Relaxed surfaces of CsAs2Os8Ti6Al8Ru8 (P4/mmm)

Miller indices refer to the conventional cell with roughly a = 4.3 Å, c = 28.2 Å. A slab's termination, or an adsorbate's site, needn't be the most stable one. Unless it was free, the lattice is the bulk crystal's, which may come from another functional.

A (102) slab (24 Al, 6 As, 3 Cs, 24 Os, 24 Ru and 18 Ti atoms), relaxed in r2SCAN with the first 65 atoms held:
99
Lattice="4.2821 0 0 0 29.4509 0 0 0 33.1075" pbc="T T F"
Al 2.141 10.047 12.443
Ru 2.141 17.711 12.535
Ti 0 3.571 12.713
Ru 0 11.437 12.866
Ti 0 19.114 12.961
Os 2.141 5.096 13.176
Al 2.141 12.858 13.297
Os 2.141 20.619 13.419
Ti 0 6.601 13.634
Ru 0 14.279 13.729
Ti 0 22.144 13.882
As 2.141 0.34 13.969
Ru 2.141 8.004 14.06
Al 2.141 15.668 14.152
Os 0 1.548 14.336
Os 2.141 23.545 14.308
Al 0 9.432 14.494
Ru 0 17.088 14.583
Ti 2.141 3.082 14.802
Ru 2.141 10.814 14.914
Al 2.141 18.506 15.014
Os 0 4.474 15.225
Al 0 12.235 15.346
Cs 0 26.96 15.346
Os 0 19.996 15.467
Al 2.141 5.964 15.678
Ru 2.141 13.656 15.778
Ti 2.141 21.388 15.89
Ru 0 7.382 16.109
Al 0 15.038 16.198
Os 2.141 0.925 16.384
Os 0 22.922 16.356
Al 2.141 8.802 16.54
Ru 2.141 16.466 16.632
As 2.141 24.13 16.723
Ti 0 2.326 16.81
Ru 0 10.191 16.963
Ti 0 17.869 17.058
Os 2.141 3.851 17.273
Al 2.141 11.612 17.394
Os 2.141 19.374 17.516
Ti 0 5.356 17.731
Ru 0 13.033 17.826
Ti 0 20.899 17.979
As 2.141 28.546 18.066
Ru 2.141 6.759 18.157
Al 2.141 14.423 18.249
Os 0 0.303 18.433
Os 2.141 22.299 18.405
Al 0 8.187 18.591
Ru 0 15.843 18.68
Ti 2.141 1.837 18.899
Ru 2.141 9.569 19.011
Al 2.141 17.261 19.111
Os 0 3.228 19.322
Al 0 10.99 19.443
Cs 0 25.715 19.443
Os 0 18.751 19.564
Al 2.141 4.719 19.775
Ru 2.141 12.411 19.875
Ti 2.141 20.143 19.987
Ru 0 6.136 20.206
Al 0 13.793 20.295
Os 0 21.677 20.453
Al 2.141 7.556 20.637
Os 2.141 3.651 8.382
Ti 0 5.028 8.605
Os 2.141 6.403 9.126
Ti 0 7.905 9.614
As 2.141 1.619 9.83
Ru 2.141 9.321 10.019
Os 0 2.945 10.117
Al 0 10.722 10.416
Ti 2.141 4.385 10.696
Ru 2.141 12.079 10.86
Os 0 5.772 11.121
Cs 0 28.556 11.139
Al 0 13.482 11.301
Al 2.141 7.255 11.604
Ru 2.141 14.902 11.719
Ru 0 8.63 12.009
Al 0 16.282 12.11
Os 2.141 2.189 12.248
Ru 2.141 15.221 20.713
As 2.141 22.826 20.871
Ru 0 8.97 21.026
Ti 0 16.584 21.144
Al 2.141 10.376 21.437
Os 2.141 18.106 21.601
Ru 0 11.782 21.866
Ti 0 19.568 22.054
Al 2.141 13.176 22.297
Os 2.141 20.951 22.548
Ru 0 14.606 22.765
Al 2.141 15.954 23.202
Os 0 17.378 23.573
Ti 2.141 18.691 24.134
Os 0 20.249 24.384
As 2.141 21.133 25.084
